Relaxed structures: P-3m1 MgCl2(0001) on P-4m2 AlInP2(100) [zincblende (110)]

10 cells of MgCl2(0001) on 5 of AlInP2(100), with [14-50] along [02-1]; the film is strained by +4.7% and −4.0% in the plane and +0.1% along its normal. The learned potential PET-MAD placed the film on the substrate, for up to three pairs of terminations. DFT then relaxed up to 6 Å on each side of the interface, with the rest of the substrate held and the rest of the film rigid, and the same atoms of each slab alone.

The interface (25 Al, 80 Cl, 25 In, 40 Mg and 50 P atoms), relaxed in r2SCAN+rVV10:
220
Lattice="-7.9992 5.688 0 -3.9996 -11.3759 0 0 0 56" pbc="T T F"
P -4.002 -9.929 7.119
P -8.002 -4.241 7.119
P -4.002 -4.241 7.119
P -8.002 1.447 7.119
P -4.002 1.447 7.119
Al -6.002 -8.902 7.793
Al -10.001 -3.214 7.793
Al -6.002 -3.214 7.793
Al -2.002 -3.214 7.793
Al -6.002 2.474 7.793
In -3.998 -11.355 9.244
In -7.998 -5.667 9.244
In -3.998 -5.667 9.244
In -7.998 0.021 9.244
In -3.998 0.021 9.244
P -5.999 -7.213 9.411
P -9.999 -1.525 9.411
P -5.999 -1.525 9.411
P -2 -1.525 9.411
P -5.999 4.163 9.411
P -3.999 -9.85 11.331
P -7.998 -4.162 11.331
P -3.999 -4.162 11.331
P -7.998 1.526 11.331
P -3.999 1.526 11.331
Al -5.998 -8.547 11.388
Al -9.998 -2.859 11.388
Al -5.998 -2.859 11.388
Al -1.998 -2.859 11.388
Al -5.998 2.829 11.388
P -5.999 -7.238 13.36
In -7.999 -5.688 13.36
In -4 -5.688 13.36
P -9.999 -1.55 13.36
P -5.999 -1.55 13.36
P -2 -1.55 13.36
In -7.999 0 13.36
In -4 0 13.36
In 0 0 13.36
P -5.999 4.138 13.36
P -4 -9.826 15.36
Al -5.999 -8.532 15.36
P -7.999 -4.138 15.36
P -4 -4.138 15.36
Al -9.999 -2.844 15.36
Al -5.999 -2.844 15.36
Al -2 -2.844 15.36
P -7.999 1.55 15.36
P -4 1.55 15.36
Al -5.999 2.844 15.36
P -5.999 -7.238 17.36
In -7.999 -5.688 17.36
In -4 -5.688 17.36
P -9.999 -1.55 17.36
P -5.999 -1.55 17.36
P -2 -1.55 17.36
In -7.999 0 17.36
In -4 0 17.36
In 0 0 17.36
P -5.999 4.138 17.36
P -4 -9.826 19.36
Al -5.999 -8.532 19.36
P -7.999 -4.138 19.36
P -4 -4.138 19.36
Al -9.999 -2.844 19.36
Al -5.999 -2.844 19.36
Al -2 -2.844 19.36
P -7.999 1.55 19.36
P -4 1.55 19.36
Al -5.999 2.844 19.36
In -8 -5.696 21.347
In -4.005 -5.699 21.343
In -8.001 -0.013 21.341
In -4.001 -0.011 21.343
In -7.999 5.679 21.345
P -6.003 -7.261 21.368
P -10.003 -1.57 21.363
P -6 -1.57 21.364
P -1.999 -1.568 21.358
P -5.999 4.119 21.361
P -4.007 -9.833 23.379
Al -6.007 -8.53 23.412
P -8.008 -4.136 23.376
P -4.007 -4.131 23.367
Al -10.011 -2.836 23.406
Al -6.01 -2.833 23.409
Al -1.998 -2.841 23.391
P -8 1.547 23.367
P -4.002 1.538 23.378
Al -5.997 2.847 23.398
In -4.016 -6.067 24.939
In -8.015 -0.385 24.949
In -7.999 -6.069 24.956
In -4.003 -0.402 24.955
In -7.996 5.292 24.957
P -6.004 -7.424 25.493
P -1.997 -1.756 25.479
P -10.021 -1.729 25.485
P -6.017 -1.735 25.496
P -5.989 3.944 25.478
Cl -3.667 -10.056 28.672
Cl -7.283 -8.931 28.712
Cl -4.427 -6.615 28.7
Cl -8.057 -5.488 28.659
Cl -1.643 -4.358 28.736
Cl -5.222 -3.226 28.747
Cl -8.807 -2.076 28.743
Cl -6.057 0.199 28.746
Cl -2.483 -0.94 28.794
Cl -6.905 3.59 28.78
Mg -2.964 -8.136 30.038
Mg -6.581 -7 30.024
Mg -10.199 -5.858 30.07
Mg -3.772 -4.724 30.108
Mg -7.362 -3.588 30.075
Mg -0.996 -2.449 30.141
Mg -4.59 -1.31 30.136
Mg -8.178 -0.171 30.124
Mg -1.8 0.976 30.107
Mg -5.393 2.108 30.114
Cl -5.099 -8.481 31.419
Cl -8.697 -7.335 31.433
Cl -5.925 -5.109 31.438
Cl -9.512 -3.955 31.425
Cl -2.313 -6.242 31.462
Cl -3.11 -2.825 31.501
Cl -6.702 -1.686 31.483
Cl -0.314 -0.507 31.476
Cl -3.925 0.619 31.495
Cl -7.516 1.733 31.503
Cl -3.576 -9.908 34.543
Cl -7.176 -8.77 34.543
Cl -4.376 -6.495 34.543
Cl -7.976 -5.357 34.543
Cl -1.577 -4.22 34.543
Cl -5.176 -3.082 34.543
Cl -8.776 -1.944 34.543
Cl -2.377 -0.807 34.543
Cl -5.976 0.331 34.543
Cl -6.776 3.743 34.543
Mg -2.905 -7.999 35.908
Mg -6.505 -6.862 35.908
Mg -10.104 -5.724 35.908
Mg -3.705 -4.587 35.908
Mg -7.305 -3.449 35.908
Mg -0.905 -2.311 35.908
Mg -4.505 -1.174 35.908
Mg -8.105 -0.036 35.908
Mg -1.705 1.101 35.908
Mg -5.305 2.239 35.908
Cl -5.035 -8.367 37.272
Cl -8.635 -7.23 37.272
Cl -2.236 -6.092 37.272
Cl -5.835 -4.955 37.272
Cl -9.435 -3.817 37.272
Cl -3.036 -2.679 37.272
Cl -6.635 -1.542 37.272
Cl -0.236 -0.404 37.272
Cl -3.836 0.734 37.272
Cl -7.435 1.871 37.272
Cl -3.576 -9.908 40.391
Cl -7.176 -8.77 40.391
Cl -4.376 -6.495 40.391
Cl -7.976 -5.357 40.391
Cl -1.577 -4.22 40.391
Cl -5.176 -3.082 40.391
Cl -8.776 -1.944 40.391
Cl -2.377 -0.807 40.391
Cl -5.976 0.331 40.391
Cl -6.776 3.743 40.391
Mg -2.905 -7.999 41.755
Mg -6.505 -6.862 41.755
Mg -10.104 -5.724 41.755
Mg -3.705 -4.587 41.755
Mg -7.305 -3.449 41.755
Mg -0.905 -2.311 41.755
Mg -4.505 -1.174 41.755
Mg -8.105 -0.036 41.755
Mg -1.705 1.101 41.755
Mg -5.305 2.239 41.755
Cl -5.035 -8.367 43.12
Cl -8.635 -7.23 43.12
Cl -2.236 -6.092 43.12
Cl -5.835 -4.955 43.12
Cl -9.435 -3.817 43.12
Cl -3.036 -2.679 43.12
Cl -6.635 -1.542 43.12
Cl -0.236 -0.404 43.12
Cl -3.836 0.734 43.12
Cl -7.435 1.871 43.12
Cl -3.507 -9.793 46.191
Cl -7.106 -8.656 46.191
Cl -4.307 -6.38 46.191
Cl -7.906 -5.243 46.191
Cl -1.507 -4.105 46.191
Cl -5.107 -2.968 46.191
Cl -8.706 -1.83 46.191
Cl -2.307 -0.693 46.191
Cl -5.907 0.445 46.191
Cl -6.707 3.858 46.191
Mg -5.634 -10.153 47.552
Mg -2.834 -7.878 47.552
Mg -6.434 -6.741 47.552
Mg -10.033 -5.603 47.552
Mg -3.634 -4.465 47.552
Mg -7.233 -3.328 47.552
Mg -0.834 -2.19 47.552
Mg -4.434 -1.053 47.552
Mg -8.033 0.085 47.552
Mg -5.234 2.36 47.552
Cl -4.96 -8.243 48.924
Cl -8.56 -7.106 48.924
Cl -2.161 -5.968 48.924
Cl -5.76 -4.83 48.924
Cl -9.36 -3.693 48.924
Cl -2.961 -2.555 48.924
Cl -6.56 -1.418 48.924
Cl -0.161 -0.28 48.924
Cl -3.761 0.858 48.924
Cl -7.36 1.995 48.924

The strained slab of P-3m1 MgCl2(0001) alone (80 Cl and 40 Mg atoms), relaxed in r2SCAN+rVV10:
120
Lattice="-7.9992 5.688 0 -3.9996 -11.3759 0 0 0 33.6" pbc="T T F"
Cl -3.663 -10.046 6.704
Cl -7.26 -8.909 6.703
Cl -4.463 -6.634 6.705
Cl -8.062 -5.495 6.703
Cl -1.663 -4.359 6.704
Cl -5.262 -3.22 6.704
Cl -8.862 -2.082 6.704
Cl -2.464 -0.947 6.703
Cl -6.061 0.193 6.705
Cl -6.861 3.605 6.704
Mg -2.994 -8.133 8.078
Mg -6.592 -6.994 8.074
Mg -10.193 -5.856 8.077
Mg -3.793 -4.719 8.077
Mg -7.394 -3.58 8.076
Mg -0.994 -2.444 8.076
Mg -4.594 -1.307 8.077
Mg -8.192 -0.169 8.077
Mg -1.794 0.967 8.076
Mg -5.392 2.107 8.078
Cl -5.118 -8.496 9.439
Cl -8.717 -7.355 9.439
Cl -2.317 -6.22 9.439
Cl -5.919 -5.08 9.437
Cl -9.517 -3.944 9.44
Cl -3.118 -2.806 9.44
Cl -6.718 -1.668 9.44
Cl -0.319 -0.533 9.441
Cl -3.918 0.604 9.44
Cl -7.516 1.745 9.439
Cl -3.578 -9.913 12.517
Cl -7.178 -8.775 12.517
Cl -4.378 -6.5 12.517
Cl -7.978 -5.362 12.517
Cl -1.578 -4.225 12.517
Cl -5.178 -3.087 12.517
Cl -8.777 -1.95 12.517
Cl -2.378 -0.812 12.517
Cl -5.978 0.326 12.517
Cl -6.778 3.739 12.517
Mg -2.907 -8.004 13.881
Mg -6.506 -6.867 13.881
Mg -10.106 -5.729 13.881
Mg -3.707 -4.592 13.881
Mg -7.306 -3.454 13.881
Mg -0.907 -2.316 13.881
Mg -4.506 -1.179 13.881
Mg -8.106 -0.041 13.881
Mg -1.707 1.097 13.881
Mg -5.306 2.234 13.881
Cl -5.037 -8.372 15.245
Cl -8.637 -7.235 15.245
Cl -2.237 -6.097 15.245
Cl -5.837 -4.96 15.245
Cl -9.437 -3.822 15.245
Cl -3.037 -2.684 15.245
Cl -6.637 -1.547 15.245
Cl -0.237 -0.409 15.245
Cl -3.837 0.729 15.245
Cl -7.437 1.866 15.245
Cl -3.578 -9.913 18.364
Cl -7.178 -8.775 18.364
Cl -4.378 -6.5 18.364
Cl -7.978 -5.362 18.364
Cl -1.578 -4.225 18.364
Cl -5.178 -3.087 18.364
Cl -8.777 -1.95 18.364
Cl -2.378 -0.812 18.364
Cl -5.978 0.326 18.364
Cl -6.778 3.739 18.364
Mg -2.907 -8.004 19.729
Mg -6.506 -6.867 19.729
Mg -10.106 -5.729 19.729
Mg -3.707 -4.592 19.729
Mg -7.306 -3.454 19.729
Mg -0.907 -2.316 19.729
Mg -4.506 -1.179 19.729
Mg -8.106 -0.041 19.729
Mg -1.707 1.097 19.729
Mg -5.306 2.234 19.729
Cl -5.037 -8.372 21.093
Cl -8.637 -7.235 21.093
Cl -2.237 -6.097 21.093
Cl -5.837 -4.96 21.093
Cl -9.437 -3.822 21.093
Cl -3.037 -2.684 21.093
Cl -6.637 -1.547 21.093
Cl -0.237 -0.409 21.093
Cl -3.837 0.729 21.093
Cl -7.437 1.866 21.093
Cl -3.508 -9.798 24.164
Cl -7.108 -8.661 24.164
Cl -4.308 -6.386 24.164
Cl -7.908 -5.248 24.164
Cl -1.508 -4.11 24.164
Cl -5.108 -2.973 24.164
Cl -8.708 -1.835 24.164
Cl -2.308 -0.698 24.164
Cl -5.908 0.44 24.164
Cl -6.708 3.853 24.164
Mg -5.635 -10.158 25.526
Mg -2.835 -7.883 25.526
Mg -6.435 -6.746 25.526
Mg -10.035 -5.608 25.526
Mg -3.635 -4.471 25.526
Mg -7.235 -3.333 25.526
Mg -0.836 -2.195 25.526
Mg -4.435 -1.058 25.526
Mg -8.035 0.08 25.526
Mg -5.235 2.355 25.526
Cl -4.962 -8.248 26.897
Cl -8.562 -7.111 26.897
Cl -2.162 -5.973 26.897
Cl -5.762 -4.835 26.897
Cl -9.361 -3.698 26.897
Cl -2.962 -2.56 26.897
Cl -6.562 -1.423 26.897
Cl -0.162 -0.285 26.897
Cl -3.762 0.853 26.897
Cl -7.362 1.99 26.897

The interface (25 Al, 80 Cl, 25 In, 40 Mg and 50 P atoms), relaxed in r2SCAN+rVV10:
220
Lattice="-7.9992 5.688 0 -3.9996 -11.3759 0 0 0 56" pbc="T T F"
P -6.004 -7.439 7.063
P -10.004 -1.751 7.063
P -6.004 -1.75 7.063
P -2.005 -1.751 7.063
P -6.004 3.937 7.063
In -8.005 -6.11 7.646
In -4.005 -6.11 7.646
In -8.005 -0.422 7.646
In -4.005 -0.422 7.646
In -8.005 5.266 7.646
P -4 -9.848 9.201
Al -5.999 -8.556 9.152
P -8 -4.16 9.201
P -4 -4.16 9.201
Al -9.998 -2.868 9.152
Al -5.999 -2.868 9.152
Al -1.999 -2.868 9.152
P -8 1.528 9.201
P -4 1.528 9.201
Al -5.999 2.82 9.152
P -5.998 -7.271 11.194
In -7.997 -5.705 11.242
In -3.997 -5.706 11.242
P -9.998 -1.583 11.194
P -5.998 -1.583 11.194
P -1.998 -1.583 11.194
In -7.997 -0.017 11.242
In -3.997 -0.018 11.242
P -5.998 4.105 11.194
In -7.997 5.67 11.242
P -4 -9.826 13.21
Al -5.999 -8.532 13.21
P -7.999 -4.138 13.21
P -4 -4.138 13.21
Al -9.999 -2.844 13.21
Al -5.999 -2.844 13.21
Al -2 -2.844 13.21
P -7.999 1.55 13.21
P -4 1.55 13.21
Al -5.999 2.844 13.21
P -5.999 -7.238 15.21
In -7.999 -5.688 15.21
In -4 -5.688 15.21
P -9.999 -1.55 15.21
P -5.999 -1.55 15.21
P -2 -1.55 15.21
In -7.999 0 15.21
In -4 0 15.21
In 0 0 15.21
P -5.999 4.138 15.21
P -4 -9.826 17.209
Al -5.999 -8.532 17.209
P -7.999 -4.138 17.209
P -4 -4.138 17.209
Al -9.999 -2.844 17.209
Al -5.999 -2.844 17.209
Al -2 -2.844 17.209
P -7.999 1.55 17.209
P -4 1.55 17.209
Al -5.999 2.844 17.209
P -5.999 -7.238 19.209
In -7.999 -5.688 19.209
In -4 -5.688 19.209
P -9.999 -1.55 19.209
P -5.999 -1.55 19.209
P -2 -1.55 19.209
In -7.999 0 19.209
In -4 0 19.209
In 0 0 19.209
P -5.999 4.138 19.209
P -4.003 -9.853 21.244
Al -6 -8.543 21.183
P -8.002 -4.165 21.243
P -3.999 -4.165 21.244
Al -10.003 -2.857 21.183
Al -6.001 -2.859 21.183
Al -2 -2.855 21.184
P -7.999 1.526 21.237
P -4.001 1.526 21.237
Al -6 2.835 21.184
P -5.999 -7.21 23.168
P -10.003 -1.53 23.17
P -6.001 -1.532 23.17
P -1.999 -1.53 23.174
P -6.003 4.165 23.17
In -4.002 -11.349 23.336
In -8 -5.663 23.333
In -4 -5.661 23.335
In -8.002 0.017 23.313
In -4.001 0.018 23.315
Al -5.998 -8.9 24.783
Al -9.997 -3.216 24.792
Al -6.002 -3.219 24.793
Al -2.006 -3.224 24.789
Al -6.008 2.467 24.777
P -8.005 1.425 25.446
P -4.002 1.446 25.434
P -3.999 -9.926 25.466
P -8 -4.249 25.47
P -4.004 -4.248 25.474
Cl -5.277 -8.236 28.727
Cl -8.866 -7.113 28.747
Cl -2.433 -5.945 28.725
Cl -6.047 -4.81 28.727
Cl -9.674 -3.673 28.729
Cl -6.835 -1.389 28.736
Cl -3.232 -2.524 28.767
Cl -0.466 -0.295 28.796
Cl -4.057 0.853 28.85
Cl -7.634 2.02 28.832
Mg -3.788 -9.732 30.104
Mg -4.576 -6.314 30.075
Mg -8.177 -5.178 30.073
Mg -1.777 -4.047 30.138
Mg -5.38 -2.907 30.109
Mg -8.982 -1.766 30.095
Mg -7.388 -8.591 30.154
Mg -2.576 -0.634 30.189
Mg -6.176 0.502 30.177
Mg -6.981 3.926 30.184
Cl -3.118 -7.811 31.459
Cl -6.703 -6.662 31.469
Cl -10.289 -5.52 31.489
Cl -3.909 -4.418 31.474
Cl -7.515 -3.272 31.459
Cl -1.119 -2.145 31.545
Cl -4.721 -1.026 31.532
Cl -8.316 0.12 31.505
Cl -1.888 1.301 31.518
Cl -5.501 2.429 31.545
Cl -5.171 -8.087 34.583
Cl -8.77 -6.949 34.583
Cl -2.371 -5.811 34.583
Cl -5.97 -4.674 34.583
Cl -9.57 -3.536 34.583
Cl -3.171 -2.399 34.583
Cl -6.77 -1.261 34.583
Cl -0.371 -0.124 34.583
Cl -3.971 1.014 34.583
Cl -7.57 2.152 34.583
Mg -3.699 -9.591 35.947
Mg -7.299 -8.454 35.947
Mg -4.499 -6.178 35.947
Mg -8.099 -5.041 35.947
Mg -1.7 -3.903 35.947
Mg -5.299 -2.765 35.947
Mg -8.899 -1.628 35.947
Mg -2.499 -0.49 35.947
Mg -6.099 0.647 35.947
Mg -6.899 4.06 35.947
Cl -5.83 -9.959 37.311
Cl -3.03 -7.684 37.311
Cl -6.63 -6.546 37.311
Cl -10.229 -5.409 37.311
Cl -3.83 -4.271 37.311
Cl -7.43 -3.134 37.311
Cl -1.03 -1.996 37.311
Cl -4.63 -0.858 37.311
Cl -8.229 0.279 37.311
Cl -5.43 2.554 37.311
Cl -5.171 -8.087 40.43
Cl -8.77 -6.949 40.43
Cl -2.371 -5.811 40.43
Cl -5.97 -4.674 40.43
Cl -9.57 -3.536 40.43
Cl -3.171 -2.399 40.43
Cl -6.77 -1.261 40.43
Cl -0.371 -0.124 40.43
Cl -3.971 1.014 40.43
Cl -7.57 2.152 40.43
Mg -3.699 -9.591 41.795
Mg -7.299 -8.454 41.795
Mg -4.499 -6.178 41.795
Mg -8.099 -5.041 41.795
Mg -1.7 -3.903 41.795
Mg -5.299 -2.765 41.795
Mg -8.899 -1.628 41.795
Mg -2.499 -0.49 41.795
Mg -6.099 0.647 41.795
Mg -6.899 4.06 41.795
Cl -5.83 -9.959 43.159
Cl -3.03 -7.684 43.159
Cl -6.63 -6.546 43.159
Cl -10.229 -5.409 43.159
Cl -3.83 -4.271 43.159
Cl -7.43 -3.134 43.159
Cl -1.03 -1.996 43.159
Cl -4.63 -0.858 43.159
Cl -8.229 0.279 43.159
Cl -5.43 2.554 43.159
Cl -5.101 -7.972 46.23
Cl -8.701 -6.835 46.23
Cl -2.301 -5.697 46.23
Cl -5.901 -4.56 46.23
Cl -9.501 -3.422 46.23
Cl -3.101 -2.284 46.23
Cl -6.701 -1.147 46.23
Cl -0.301 -0.009 46.23
Cl -3.901 1.128 46.23
Cl -7.501 2.266 46.23
Mg -3.628 -9.47 47.592
Mg -7.228 -8.332 47.592
Mg -4.428 -6.057 47.592
Mg -8.028 -4.92 47.592
Mg -1.628 -3.782 47.592
Mg -5.228 -2.644 47.592
Mg -8.828 -1.507 47.592
Mg -2.428 -0.369 47.592
Mg -6.028 0.768 47.592
Mg -6.828 4.181 47.592
Cl -5.755 -9.835 48.963
Cl -2.955 -7.56 48.963
Cl -6.555 -6.422 48.963
Cl -10.154 -5.285 48.963
Cl -3.755 -4.147 48.963
Cl -7.354 -3.01 48.963
Cl -0.955 -1.872 48.963
Cl -4.555 -0.734 48.963
Cl -8.154 0.403 48.963
Cl -5.355 2.678 48.963
